Relaxed point defects in BiAlB2O6 (R-3)

Each is one defect in a periodic cell, named by the atoms that it adds and removes. Nearby atoms may have rearranged, and its site needn't be the most stable one. Unless it was free, the lattice is the bulk crystal's, which may come from another functional.

One interstitial Al atom (Al9B16Bi8O48, charge +2, atomic moments summing to 0.8 μB), loosely relaxed in r2SCAN:
81
Lattice="-4.7766 -8.2732 0 -9.5531 0 0 -4.7766 -2.7577 -10.3115" pbc="T T T"
Bi -14.354 -10.991 -10.287
Bi -16.617 -6.921 -10.291
O -11.082 -8.516 -8.977
B -11.931 -9.597 -8.872
O -13.295 -9.378 -8.899
O -15.845 -8.681 -8.948
O -13.92 -6.769 -8.873
O -9.013 -6.756 -8.919
B -9.545 -5.486 -8.867
O -10.913 -5.311 -8.895
O -8.713 -4.393 -8.872
O -6.681 -2.61 -8.86
B -16.758 -9.702 -8.797
O -8.554 -9.448 -8.839
O -6.154 -5.197 -8.792
B -14.367 -5.465 -8.74
O -13.48 -4.413 -8.717
O -11.502 -2.708 -8.723
Al -9.587 -8.167 -7.853
Al -14.376 -8.286 -7.839
Al -11.909 -4.22 -7.752
Al -7.225 -4.07 -7.753
O -10.19 -9.542 -6.813
O -15.486 -7.158 -6.825
B -7.27 -6.853 -6.775
B -4.916 -2.507 -6.817
O -8.144 -7.901 -6.651
O -10.612 -7.025 -6.713
B -11.961 -6.851 -6.703
O -8.28 -2.965 -6.653
B -9.634 -2.775 -6.665
O -14.849 -9.733 -6.645
O -12.848 -7.939 -6.634
O -12.493 -5.596 -6.616
O -7.682 -5.551 -6.639
O -10.496 -3.844 -6.555
O -5.782 -3.549 -6.513
O -3.626 -2.828 -6.309
Bi -12.096 -9.59 -5.267
Bi -7.053 -9.442 -5.161
Bi -14.37 -6.047 -5.16
Bi -9.551 -5.575 -5.162
Al -4.727 -3.326 -4.845
O -4.411 -1.539 -3.936
B -9.583 -8.443 -3.763
O -10.907 -8.116 -3.735
O -8.601 -7.488 -3.741
O -6.719 -5.577 -3.731
O -11.437 -5.436 -3.674
B -7.142 -4.278 -3.691
O -8.462 -3.94 -3.731
O -6.173 -3.252 -3.741
O -11.026 -3.064 -3.727
O -9.035 -1.335 -3.715
O -6.052 -8.087 -3.561
B -11.857 -4.137 -3.611
B -14.258 -8.332 -3.498
O -13.382 -7.283 -3.482
O -3.688 -3.909 -3.523
Al -9.51 -2.79 -2.598
Al -7.152 -6.969 -2.526
Al -11.873 -6.904 -2.515
Al -4.738 -2.826 -2.304
B -9.499 -5.53 -1.556
O -10.366 -6.586 -1.514
O -8.152 -5.779 -1.503
O -9.965 -4.239 -1.496
O -7.996 -2.421 -1.526
O -10.555 -1.636 -1.463
O -5.759 -1.608 -1.464
B -7.121 -1.372 -1.497
O -12.327 -8.351 -1.355
O -7.648 -8.402 -1.393
O -5.609 -6.624 -1.411
O -12.931 -5.731 -1.371
B -4.746 -5.557 -1.411
O -5.275 -4.278 -1.357
O -3.228 -2.462 -1.376
B -2.353 -1.404 -1.446
Bi -7.242 -4.13 -0.027
Bi -9.547 -0.017 -0.004

One interstitial B atom (Al8B17Bi8O48, charge +2, atomic moments summing to 0.7 μB), loosely relaxed in r2SCAN:
81
Lattice="-4.7766 -8.2732 0 -9.5531 0 0 -4.7766 -2.7577 -10.3115" pbc="T T T"
Bi -16.649 -7.07 -10.305
Bi -12.181 -6.965 -10.236
O -8.478 -9.394 -9.027
O -11.039 -8.595 -8.967
O -8.861 -4.418 -9.001
O -11.485 -2.763 -8.971
B -16.712 -9.737 -8.871
O -9.04 -6.774 -8.929
B -9.655 -5.547 -8.928
O -11.021 -5.416 -8.905
O -6.238 -5.296 -8.884
O -6.687 -2.712 -8.902
B -11.89 -9.671 -8.844
O -13.235 -9.396 -8.818
O -15.776 -8.728 -8.823
O -13.971 -6.804 -8.685
O -13.548 -4.455 -8.722
B -14.438 -5.499 -8.627
Al -7.39 -4.218 -7.99
Al -9.546 -8.249 -7.89
Al -11.935 -4.139 -7.784
Al -14.317 -8.348 -7.731
O -10.071 -9.673 -6.866
O -8.126 -7.989 -6.734
O -10.547 -7.081 -6.658
B -7.235 -6.978 -6.713
B -11.889 -6.837 -6.653
O -7.605 -5.643 -6.683
O -10.358 -3.896 -6.689
O -8.097 -3.111 -6.711
B -9.448 -2.876 -6.712
O -12.846 -2.82 -6.736
O -14.624 -9.83 -6.58
O -12.811 -7.887 -6.572
O -12.35 -5.552 -6.595
O -15.47 -7.4 -6.512
B -4.583 -2.47 -6.516
Bi -14.399 -5.616 -5.545
O -5.27 -3.241 -5.529
Bi -12.098 -9.557 -5.241
Bi -16.463 -9.491 -5.23
Bi -9.544 -5.545 -5.206
B -4.908 -2.867 -4.214
O -4.41 -1.473 -4.033
B -9.6 -8.386 -3.853
O -10.929 -8.088 -3.812
O -8.642 -7.414 -3.84
O -9.096 -1.302 -3.757
O -6.097 -8.042 -3.677
O -13.404 -7.259 -3.738
O -6.676 -5.429 -3.68
O -11.592 -5.328 -3.745
B -12.01 -4.038 -3.674
O -8.409 -3.794 -3.724
O -11.118 -3.008 -3.739
B -14.295 -8.254 -3.639
B -7.108 -4.162 -3.575
O -3.883 -3.735 -3.549
O -6.123 -3.069 -3.379
Al -12.008 -6.856 -2.655
Al -7.17 -6.964 -2.621
Al -9.525 -2.733 -2.594
Al -4.825 -2.932 -1.95
O -7.736 -8.479 -1.572
O -10.506 -6.527 -1.601
O -8.24 -5.857 -1.551
B -9.568 -5.525 -1.633
O -12.392 -8.335 -1.504
O -13.046 -5.728 -1.514
O -9.974 -4.216 -1.525
O -10.588 -1.626 -1.498
B -2.389 -1.444 -1.485
B -7.149 -1.342 -1.461
O -5.683 -6.717 -1.445
B -4.853 -5.637 -1.408
O -8.008 -2.404 -1.443
O -3.227 -2.542 -1.281
O -5.774 -1.563 -1.296
O -5.385 -4.376 -1.144
Bi -9.564 -8.12 -0.078
Bi -9.514 -0.082 -0.026

One interstitial Bi atom (Al8B16Bi9O48, charge +3), loosely relaxed in r2SCAN:
81
Lattice="-4.7766 -8.2732 0 -9.5531 0 0 -4.7766 -2.7577 -10.3115" pbc="T T T"
Bi -14.268 -11.009 -10.27
Bi -16.713 -6.99 -10.259
Bi -12.025 -6.871 -10.264
O -8.496 -9.404 -8.99
O -11.061 -8.575 -8.969
O -6.174 -5.317 -8.963
O -13.445 -4.516 -8.996
O -11.439 -2.711 -8.972
O -6.733 -2.68 -8.986
B -16.716 -9.702 -8.874
B -11.92 -9.649 -8.874
B -14.367 -5.523 -8.875
O -13.272 -9.404 -8.785
O -15.826 -8.657 -8.78
O -13.903 -6.816 -8.781
O -9.006 -6.787 -8.797
B -9.558 -5.532 -8.768
O -10.921 -5.385 -8.799
O -8.749 -4.426 -8.794
Al -11.929 -4.161 -7.851
Al -14.331 -8.291 -7.81
Al -9.563 -8.272 -7.845
Al -7.185 -4.171 -7.843
B -4.786 -2.778 -7.191
O -12.984 -2.923 -6.95
O -10.113 -9.803 -6.937
O -5.588 -3.877 -6.93
B -7.261 -6.938 -6.668
B -11.923 -6.824 -6.669
B -9.495 -2.843 -6.671
O -8.105 -8.01 -6.612
O -10.618 -7.167 -6.634
O -12.43 -5.555 -6.615
O -7.611 -5.635 -6.629
O -10.45 -3.797 -6.634
O -8.145 -3.042 -6.613
O -14.641 -9.749 -6.548
O -12.915 -7.833 -6.544
O -15.445 -7.302 -6.539
Bi -16.403 -9.516 -5.278
Bi -12.221 -9.48 -5.28
Bi -14.368 -5.869 -5.278
Bi -9.561 -5.531 -5.142
Bi -4.756 -2.772 -4.786
O -6.12 -8.01 -3.783
O -13.427 -7.262 -3.779
O -9.127 -1.313 -3.786
O -10.928 -8.061 -3.725
O -8.687 -7.229 -3.696
O -6.681 -5.451 -3.725
O -11.466 -5.438 -3.69
O -8.52 -3.922 -3.697
O -11.063 -3.081 -3.728
B -14.332 -8.287 -3.649
B -7.192 -4.199 -3.551
B -9.59 -8.241 -3.543
B -11.888 -4.149 -3.537
O -3.714 -3.923 -3.307
O -6.305 -3.114 -3.339
O -4.315 -1.275 -3.316
Al -11.92 -6.906 -2.56
Al -7.191 -6.889 -2.561
Al -9.566 -2.8 -2.561
Al -4.779 -2.77 -1.985
O -12.469 -8.38 -1.552
O -5.642 -6.627 -1.55
O -7.614 -8.352 -1.493
O -10.424 -6.605 -1.467
O -12.977 -5.805 -1.489
O -8.199 -5.743 -1.471
B -9.56 -5.532 -1.512
O -10.058 -4.247 -1.473
O -8.081 -2.443 -1.501
O -10.567 -1.589 -1.55
B -4.766 -5.581 -1.446
B -7.222 -1.389 -1.45
B -2.358 -1.353 -1.443
O -5.23 -4.302 -1.161
O -5.886 -1.623 -1.159
O -3.233 -2.39 -1.15
Bi -14.332 -8.292 -0.115

O in place of one Al atom (Al7B16Bi8O49, charge +1, atomic moments summing to 1.8 μB), loosely relaxed in r2SCAN:
80
Lattice="-4.7766 -8.2732 0 -9.5531 0 0 -4.7766 -2.7577 -10.3115" pbc="T T T"
Bi -14.33 -11.002 -10.304
Bi -14.303 -2.771 -10.281
Bi -12.099 -6.804 -10.185
O -8.475 -9.345 -8.954
O -11.066 -8.549 -8.902
O -9.035 -6.753 -8.874
O -6.164 -5.299 -8.866
O -13.46 -4.515 -8.857
O -11.461 -2.694 -8.936
O -6.691 -2.657 -8.869
B -16.689 -9.652 -8.822
B -11.913 -9.633 -8.814
O -13.275 -9.406 -8.798
O -13.874 -6.833 -8.771
B -14.37 -5.538 -8.776
B -9.571 -5.489 -8.817
O -10.936 -5.332 -8.784
O -8.752 -4.375 -8.821
O -15.785 -8.647 -8.75
Al -9.511 -8.241 -7.783
Al -11.943 -4.138 -7.751
Al -14.348 -8.316 -7.654
Al -7.184 -4.122 -7.74
O -12.991 -2.87 -6.854
O -10.09 -9.702 -6.763
B -4.802 -2.697 -6.787
O -8.017 -7.973 -6.588
O -15.323 -7.133 -6.594
O -10.551 -7.095 -6.606
B -11.911 -6.911 -6.617
B -7.122 -6.926 -6.646
O -12.461 -5.648 -6.621
O -7.606 -5.624 -6.639
O -10.479 -3.832 -6.568
O -5.648 -3.778 -6.648
O -8.226 -3.017 -6.584
B -9.582 -2.784 -6.606
O -14.814 -9.764 -6.53
O -12.754 -8.018 -6.532
Bi -11.898 -9.646 -5.175
Bi -9.46 -5.533 -5.207
Bi -14.279 -5.449 -5.213
Bi -2.51 -1.556 -5.102
O -12.954 -3.801 -4.451
O -4.394 -1.22 -4.077
B -11.783 -4.119 -3.863
B -9.59 -8.239 -3.764
O -13.501 -7.165 -3.766
B -14.342 -8.268 -3.709
O -6.166 -8.12 -3.708
O -10.954 -8.033 -3.704
O -8.722 -7.182 -3.65
O -11.333 -5.415 -3.708
O -8.467 -3.876 -3.661
O -9.003 -1.253 -3.726
O -6.688 -5.505 -3.633
O -10.957 -3.033 -3.629
B -7.188 -4.269 -3.505
O -6.311 -3.155 -3.329
Al -7.2 -6.971 -2.563
Al -11.951 -6.841 -2.635
O -5.094 -3.442 -2.604
Al -9.492 -2.68 -2.541
O -13.039 -5.598 -1.699
B -4.82 -5.601 -1.616
O -12.496 -8.231 -1.491
O -5.646 -6.656 -1.457
B -9.535 -5.495 -1.46
O -5.493 -4.314 -1.519
O -10.534 -1.524 -1.461
O -7.702 -8.416 -1.447
O -10.474 -6.515 -1.392
O -8.195 -5.791 -1.411
O -9.936 -4.173 -1.395
O -8.024 -2.317 -1.408
B -2.358 -1.421 -1.364
B -7.186 -1.225 -1.372
O -3.15 -2.467 -1.089
O -5.87 -1.441 -1.095
Bi -11.919 -4.171 -0.013

O in place of one Al atom (Al7B16Bi8O49, charge +3, atomic moments summing to 1.8 μB), loosely relaxed in r2SCAN:
80
Lattice="-4.7766 -8.2732 0 -9.5531 0 0 -4.7766 -2.7577 -10.3115" pbc="T T T"
Bi -16.665 -6.867 -10.298
Bi -9.532 -2.754 -10.298
Bi -4.793 -2.763 -10.283
Bi -12.069 -6.808 -10.182
O -8.492 -9.391 -8.932
O -11.07 -8.562 -8.896
O -9.033 -6.784 -8.909
O -6.144 -5.281 -8.867
O -11.424 -2.661 -8.886
B -16.698 -9.646 -8.834
B -11.929 -9.636 -8.813
O -13.291 -9.395 -8.826
O -15.816 -8.591 -8.807
O -13.852 -6.795 -8.789
B -14.343 -5.496 -8.777
B -9.564 -5.505 -8.811
O -10.931 -5.349 -8.753
O -13.451 -4.456 -8.817
O -8.742 -4.401 -8.809
O -6.699 -2.661 -8.843
Al -9.53 -8.27 -7.787
Al -14.321 -8.298 -7.7
Al -11.921 -4.119 -7.727
Al -7.193 -4.117 -7.734
O -10.079 -9.739 -6.743
B -7.139 -6.905 -6.659
O -7.617 -5.62 -6.659
O -12.956 -2.902 -6.706
B -4.77 -2.723 -6.691
O -14.822 -9.74 -6.564
O -12.766 -8.011 -6.556
O -7.999 -7.979 -6.607
O -15.325 -7.128 -6.596
O -10.549 -7.123 -6.607
B -11.903 -6.92 -6.621
O -12.441 -5.645 -6.58
O -10.458 -3.815 -6.576
O -5.633 -3.81 -6.553
O -8.214 -2.982 -6.591
B -9.572 -2.77 -6.618
Bi -11.904 -9.62 -5.201
Bi -14.268 -5.538 -5.244
Bi -9.484 -5.52 -5.205
Bi -2.431 -1.423 -5.147
O -13.142 -3.995 -4.245
O -4.323 -1.227 -4.086
B -9.546 -8.242 -3.771
O -13.484 -7.17 -3.786
B -11.859 -4.195 -3.836
B -14.343 -8.27 -3.722
O -10.911 -8.072 -3.672
O -6.162 -8.079 -3.749
O -8.688 -7.172 -3.691
O -11.32 -5.453 -3.697
O -6.638 -5.457 -3.727
O -8.465 -3.869 -3.679
O -11.066 -3.062 -3.708
O -9.042 -1.261 -3.739
B -7.181 -4.236 -3.536
O -6.313 -3.098 -3.317
Al -11.903 -6.868 -2.598
Al -7.192 -6.945 -2.586
Al -9.529 -2.698 -2.569
O -5.148 -3.316 -2.526
O -12.986 -5.587 -1.628
B -4.769 -5.595 -1.628
O -5.506 -4.319 -1.591
O -7.702 -8.408 -1.482
O -12.516 -8.245 -1.482
O -5.625 -6.626 -1.497
O -8.173 -5.747 -1.471
B -9.528 -5.511 -1.48
O -10.568 -1.569 -1.486
O -10.435 -6.553 -1.389
O -9.986 -4.2 -1.427
O -8.061 -2.346 -1.416
B -2.378 -1.412 -1.396
B -7.229 -1.25 -1.359
O -3.2 -2.452 -1.095
O -5.922 -1.473 -1.038

O in place of one Al atom (Al7B16Bi8O49, charge -1), loosely relaxed in r2SCAN:
80
Lattice="-4.7766 -8.2732 0 -9.5531 0 0 -4.7766 -2.7577 -10.3115" pbc="T T T"
Bi -14.304 -2.776 -10.287
Bi -12.118 -6.817 -10.177
O -8.455 -9.341 -8.973
O -11.014 -8.548 -8.931
O -9.046 -6.763 -8.88
O -13.468 -4.527 -8.856
O -11.48 -2.717 -8.934
O -6.706 -2.655 -8.877
B -16.669 -9.672 -8.827
B -11.903 -9.608 -8.789
O -15.759 -8.671 -8.754
B -14.381 -5.542 -8.759
B -9.575 -5.499 -8.79
O -10.947 -5.348 -8.775
O -6.175 -5.31 -8.846
O -13.225 -9.351 -8.699
O -13.88 -6.829 -8.738
O -8.763 -4.402 -8.745
Al -9.498 -8.244 -7.805
Al -11.949 -4.121 -7.759
Al -7.203 -4.126 -7.728
Al -14.327 -8.344 -7.638
O -13.026 -2.883 -6.872
O -10.113 -9.704 -6.805
B -4.823 -2.702 -6.806
B -7.116 -6.95 -6.653
O -8.02 -7.981 -6.642
O -15.316 -7.152 -6.593
O -10.529 -7.076 -6.598
B -11.892 -6.897 -6.584
O -12.45 -5.636 -6.607
O -7.59 -5.643 -6.614
O -10.497 -3.806 -6.565
O -5.675 -3.774 -6.638
B -9.567 -2.772 -6.604
O -14.77 -9.762 -6.549
O -12.73 -7.99 -6.455
O -8.219 -3.061 -6.54
Bi -14.271 -5.46 -5.196
Bi -9.454 -5.498 -5.199
Bi -11.871 -9.637 -5.13
Bi -2.53 -1.563 -5.092
O -12.934 -3.8 -4.45
O -4.501 -1.214 -4.18
B -9.631 -8.244 -3.811
O -13.499 -7.151 -3.758
B -11.77 -4.116 -3.837
B -14.346 -8.255 -3.705
O -6.155 -8.096 -3.715
O -10.996 -8 -3.72
O -8.739 -7.194 -3.699
O -11.346 -5.42 -3.707
O -8.999 -1.241 -3.705
O -6.715 -5.509 -3.629
O -8.477 -3.867 -3.624
O -10.966 -3.041 -3.554
B -7.204 -4.273 -3.478
O -6.322 -3.179 -3.264
O -5.078 -3.561 -2.659
Al -7.212 -7 -2.595
Al -11.961 -6.837 -2.625
Al -9.504 -2.68 -2.509
O -13.055 -5.612 -1.68
O -7.706 -8.453 -1.575
B -4.837 -5.616 -1.58
O -12.519 -8.241 -1.5
O -5.661 -6.675 -1.451
B -9.548 -5.518 -1.463
O -5.47 -4.319 -1.462
O -10.499 -6.516 -1.433
O -8.207 -5.825 -1.426
O -8.07 -2.317 -1.367
O -10.529 -1.533 -1.439
B -2.358 -1.422 -1.387
B -7.194 -1.24 -1.362
O -9.921 -4.188 -1.347
O -5.901 -1.458 -1.094
O -3.15 -2.448 -1.031
Bi -9.519 -8.268 -0.032
Bi -11.928 -4.17 -0.001

O in place of one Al atom (Al7B16Bi8O49, charge -3), relaxed in r2SCAN:
80
Lattice="-4.7766 -8.2732 0 -9.5531 0 0 -4.7766 -2.7577 -10.3115" pbc="T T T"
Bi -12.037 -6.837 -10.259
O -13.438 -4.482 -8.964
O -8.459 -9.336 -8.894
O -11.037 -8.539 -8.866
B -14.365 -5.501 -8.852
O -6.165 -5.271 -8.933
O -11.449 -2.682 -8.917
O -6.743 -2.628 -8.908
B -16.66 -9.641 -8.804
B -11.943 -9.588 -8.794
O -13.269 -9.332 -8.77
O -15.78 -8.617 -8.767
O -13.874 -6.783 -8.804
O -10.929 -5.351 -8.758
O -8.747 -4.403 -8.777
B -9.563 -5.501 -8.707
O -8.998 -6.737 -8.622
Al -11.941 -4.134 -7.765
Al -7.177 -4.125 -7.78
Al -14.326 -8.275 -7.664
Al -9.531 -8.239 -7.707
O -5.581 -3.832 -6.852
B -4.766 -2.737 -6.857
O -10.077 -9.754 -6.779
O -12.967 -2.898 -6.837
O -14.788 -9.751 -6.595
O -12.827 -7.93 -6.593
O -15.352 -7.126 -6.616
B -11.986 -6.869 -6.606
B -7.137 -6.907 -6.627
O -12.455 -5.57 -6.61
O -7.579 -5.588 -6.605
O -10.44 -3.807 -6.575
O -8.177 -3.002 -6.59
B -9.537 -2.745 -6.628
O -8.054 -7.939 -6.515
O -10.617 -7.126 -6.519
Bi -9.506 -5.548 -5.175
Bi -4.837 -5.318 -5.144
Bi -2.519 -1.513 -5.064
Bi -7.045 -1.433 -5.111
O -13.024 -3.806 -4.289
O -6.331 -3.367 -4.306
O -4.478 -1.19 -4.144
O -13.502 -7.167 -3.767
B -7.227 -4.242 -3.805
B -11.814 -4.125 -3.796
B -14.337 -8.266 -3.734
B -9.631 -8.242 -3.732
O -6.157 -8.104 -3.731
O -6.804 -5.548 -3.718
O -11.348 -5.425 -3.712
O -9.023 -1.271 -3.744
O -10.984 -8.035 -3.594
O -8.76 -7.183 -3.618
O -8.557 -3.943 -3.626
O -10.994 -3.048 -3.558
Al -11.986 -6.855 -2.615
Al -7.189 -6.94 -2.586
Al -9.495 -2.719 -2.554
O -5.375 -4.214 -2.021
O -12.99 -5.679 -1.65
B -4.816 -5.476 -1.559
O -7.622 -8.397 -1.537
O -12.534 -8.294 -1.478
O -5.675 -6.581 -1.487
O -7.986 -2.402 -1.537
O -10.456 -1.506 -1.461
O -10.498 -6.529 -1.404
O -8.226 -5.799 -1.391
B -9.573 -5.508 -1.437
O -9.986 -4.19 -1.355
B -2.284 -1.379 -1.41
B -7.184 -1.288 -1.402
O -3.098 -2.401 -1.128
O -5.894 -1.48 -1.093
O -5.011 -4.294 -0.548
Bi -2.48 -4.165 -0.052
Bi -9.51 -8.275 -0.039
Bi -4.778 -8.172 -0.03

O in place of one Al atom (Al7B16Bi8O49, charge -5), loosely relaxed in r2SCAN:
80
Lattice="-4.7766 -8.2732 0 -9.5531 0 0 -4.7766 -2.7577 -10.3115" pbc="T T T"
Bi -7.448 -6.897 -10.31
O -13.464 -4.437 -9.006
O -11.47 -2.639 -8.98
O -13.268 -9.37 -8.878
O -15.787 -8.57 -8.883
O -13.845 -6.763 -8.874
B -14.353 -5.493 -8.882
O -6.689 -2.638 -8.888
B -16.661 -9.599 -8.829
B -11.939 -9.62 -8.821
O -8.457 -9.265 -8.803
O -11.032 -8.559 -8.837
O -6.167 -5.289 -8.845
O -10.897 -5.297 -8.749
B -9.547 -5.457 -8.599
O -8.725 -4.373 -8.639
O -8.998 -6.696 -8.497
Al -14.336 -8.211 -7.783
Al -12.018 -4.103 -7.815
Al -7.109 -4.122 -7.725
Al -9.549 -8.24 -7.636
O -13.009 -2.803 -6.961
B -4.804 -2.707 -6.815
O -14.766 -9.715 -6.727
O -10.116 -9.717 -6.662
O -12.862 -7.895 -6.702
O -15.397 -7.151 -6.68
B -12.02 -6.831 -6.684
O -12.442 -5.544 -6.692
O -5.603 -3.796 -6.725
B -9.54 -2.713 -6.684
B -7.153 -6.908 -6.581
O -10.462 -3.746 -6.593
O -8.18 -2.977 -6.565
O -10.661 -7.136 -6.53
O -7.608 -5.582 -6.51
O -8.097 -7.926 -6.438
Bi -9.561 -5.552 -5.18
Bi -11.982 -9.607 -5.145
Bi -12.03 -1.571 -5.102
Bi -4.813 -5.319 -4.839
O -12.795 -3.745 -4.728
O -6.507 -3.149 -4.136
O -4.286 -1.208 -3.998
O -6.158 -7.99 -3.763
O -13.413 -7.298 -3.767
O -6.925 -5.406 -3.753
B -11.906 -4.108 -3.77
B -7.382 -4.116 -3.811
O -9.186 -1.338 -3.766
B -14.374 -8.287 -3.731
B -9.535 -8.255 -3.73
O -8.736 -7.135 -3.665
O -8.75 -3.919 -3.705
O -10.895 -8.075 -3.618
O -11.472 -5.419 -3.613
O -11.215 -3.013 -3.311
O -4.486 -4.697 -2.851
Al -11.915 -6.931 -2.562
Al -7.192 -6.829 -2.619
Al -9.624 -2.768 -2.477
B -4.667 -5.391 -1.66
O -12.48 -8.466 -1.572
O -5.697 -6.474 -1.596
O -8.033 -2.548 -1.608
O -7.586 -8.27 -1.547
O -10.383 -6.642 -1.428
O -8.206 -5.697 -1.432
B -9.572 -5.514 -1.414
B -7.209 -1.469 -1.445
O -10.461 -1.447 -1.401
O -12.934 -6.08 -1.287
O -10.097 -4.249 -1.344
B -2.27 -1.248 -1.314
O -5.944 -1.702 -1.058
O -3.158 -2.154 -0.87
O -4.909 -4.44 -0.579
Bi -4.657 -7.913 -0.152
Bi -4.704 -0.165 -0.083
Bi -6.986 -4.108 -0.02

O in place of one Al atom (Al7B16Bi8O49, charge -2, atomic moments summing to 0.9 μB), loosely relaxed in r2SCAN:
80
Lattice="-4.7766 -8.2732 0 -9.5531 0 0 -4.7766 -2.7577 -10.3115" pbc="T T T"
Bi -11.955 -6.846 -10.268
Bi -14.308 -2.758 -10.298
O -8.47 -9.327 -8.963
O -11.032 -8.553 -8.879
O -13.462 -4.52 -8.898
O -11.482 -2.696 -8.95
O -6.699 -2.654 -8.857
B -16.677 -9.65 -8.842
B -11.922 -9.615 -8.777
O -15.784 -8.639 -8.778
B -14.368 -5.563 -8.778
O -10.925 -5.342 -8.76
O -6.167 -5.304 -8.848
O -13.248 -9.375 -8.727
O -13.873 -6.826 -8.698
O -9.004 -6.734 -8.69
B -9.557 -5.488 -8.706
O -8.748 -4.389 -8.711
Al -9.502 -8.253 -7.76
Al -11.965 -4.123 -7.779
Al -14.338 -8.311 -7.68
Al -7.173 -4.142 -7.723
O -13.021 -2.867 -6.904
O -10.116 -9.713 -6.785
B -4.816 -2.706 -6.803
O -14.761 -9.761 -6.593
O -8.029 -7.987 -6.575
O -15.328 -7.172 -6.561
O -10.566 -7.107 -6.56
B -7.119 -6.953 -6.618
B -11.925 -6.892 -6.597
O -12.455 -5.627 -6.618
O -7.57 -5.639 -6.578
O -10.495 -3.797 -6.576
O -5.661 -3.778 -6.619
B -9.557 -2.771 -6.62
O -12.761 -7.987 -6.485
O -8.206 -3.059 -6.526
Bi -11.906 -9.608 -5.157
Bi -14.28 -5.473 -5.175
Bi -9.463 -5.535 -5.208
Bi -2.511 -1.548 -5.121
O -12.884 -3.828 -4.537
O -4.471 -1.201 -4.197
B -9.62 -8.246 -3.806
O -13.476 -7.182 -3.789
B -11.765 -4.128 -3.843
B -14.352 -8.262 -3.723
O -6.158 -8.08 -3.748
O -10.984 -8.02 -3.689
O -8.749 -7.183 -3.687
O -6.78 -5.489 -3.681
O -11.329 -5.426 -3.698
O -9.035 -1.26 -3.735
O -8.557 -3.882 -3.63
B -7.277 -4.263 -3.539
O -11.016 -3.036 -3.504
O -6.368 -3.164 -3.4
O -5.098 -3.566 -3.101
Al -7.188 -6.964 -2.599
Al -11.959 -6.849 -2.607
Al -9.535 -2.698 -2.494
O -13.018 -5.653 -1.676
O -7.682 -8.404 -1.575
O -12.526 -8.274 -1.505
O -5.641 -6.667 -1.525
O -8.052 -2.359 -1.46
O -10.466 -6.549 -1.421
O -8.197 -5.774 -1.445
B -4.815 -5.563 -1.401
B -9.554 -5.509 -1.445
O -10.527 -1.512 -1.44
B -2.353 -1.377 -1.384
B -7.203 -1.275 -1.4
O -9.987 -4.201 -1.347
O -5.911 -1.493 -1.117
O -3.179 -2.362 -1.013
O -5.226 -4.396 -0.863
Bi -4.749 -0.04 -0.051
Bi -2.509 -4.16 -0.041

O in place of one B atom (Al8B15Bi8O49, charge +1), loosely relaxed in r2SCAN:
80
Lattice="-4.7766 -8.2732 0 -9.5531 0 0 -4.7766 -2.7577 -10.3115" pbc="T T T"
Bi -14.329 -2.764 -10.308
O -13.28 -9.387 -8.855
O -15.815 -8.623 -8.857
O -11.028 -8.586 -8.858
O -13.884 -6.814 -8.855
O -9.014 -6.785 -8.889
B -9.547 -5.52 -8.866
O -10.907 -5.347 -8.89
O -6.151 -5.26 -8.855
O -8.721 -4.426 -8.891
O -11.468 -2.703 -8.853
B -16.697 -9.674 -8.803
B -11.929 -9.628 -8.806
O -8.496 -9.422 -8.839
B -14.352 -5.523 -8.805
O -13.458 -4.477 -8.842
O -6.696 -2.654 -8.843
Al -9.485 -8.215 -7.808
Al -11.917 -4.228 -7.812
Al -7.249 -4.111 -7.81
Al -14.327 -8.274 -7.718
O -4.773 -2.766 -7.088
B -11.912 -6.973 -6.657
B -7.108 -6.832 -6.657
B -9.633 -2.742 -6.658
O -14.867 -9.722 -6.593
O -9.883 -9.716 -6.552
O -12.803 -8.016 -6.593
O -7.998 -7.884 -6.635
O -10.551 -7.223 -6.606
O -15.313 -7.082 -6.594
O -12.373 -5.673 -6.638
O -7.578 -5.529 -6.606
O -10.527 -3.8 -6.607
O -5.744 -3.698 -6.551
O -8.278 -2.991 -6.64
O -13.041 -3.135 -6.549
Bi -9.552 -5.516 -5.183
Bi -7.214 -9.581 -5.105
Bi -14.236 -5.512 -5.109
Bi -7.199 -1.461 -5.111
B -14.326 -8.277 -3.682
O -10.94 -8.055 -3.706
O -6.137 -8.08 -3.72
O -13.477 -7.191 -3.719
O -8.692 -7.219 -3.724
O -6.656 -5.454 -3.706
O -11.453 -5.412 -3.721
O -8.505 -3.924 -3.722
O -11.052 -3.045 -3.705
O -9.036 -1.282 -3.718
B -9.581 -8.275 -3.647
B -7.146 -4.166 -3.646
B -11.92 -4.112 -3.645
O -3.726 -3.902 -3.647
O -6.284 -3.095 -3.648
O -4.306 -1.284 -3.648
Al -11.944 -6.889 -2.583
Al -7.169 -6.906 -2.582
Al -9.54 -2.76 -2.582
Al -4.772 -2.759 -2.533
O -12.438 -8.357 -1.469
O -7.643 -8.371 -1.47
O -10.438 -6.567 -1.494
O -5.646 -6.598 -1.474
O -8.201 -5.764 -1.495
O -12.978 -5.747 -1.47
B -9.552 -5.517 -1.543
B -4.784 -5.521 -1.495
O -10.017 -4.224 -1.493
O -8.033 -2.437 -1.47
O -10.568 -1.598 -1.471
B -7.161 -1.371 -1.493
B -2.379 -1.387 -1.494
O -5.273 -4.235 -1.429
O -3.246 -2.453 -1.427
O -5.804 -1.592 -1.429
Bi -9.548 -8.227 -0.016
Bi -11.896 -4.161 -0.017
Bi -7.208 -4.163 -0.015
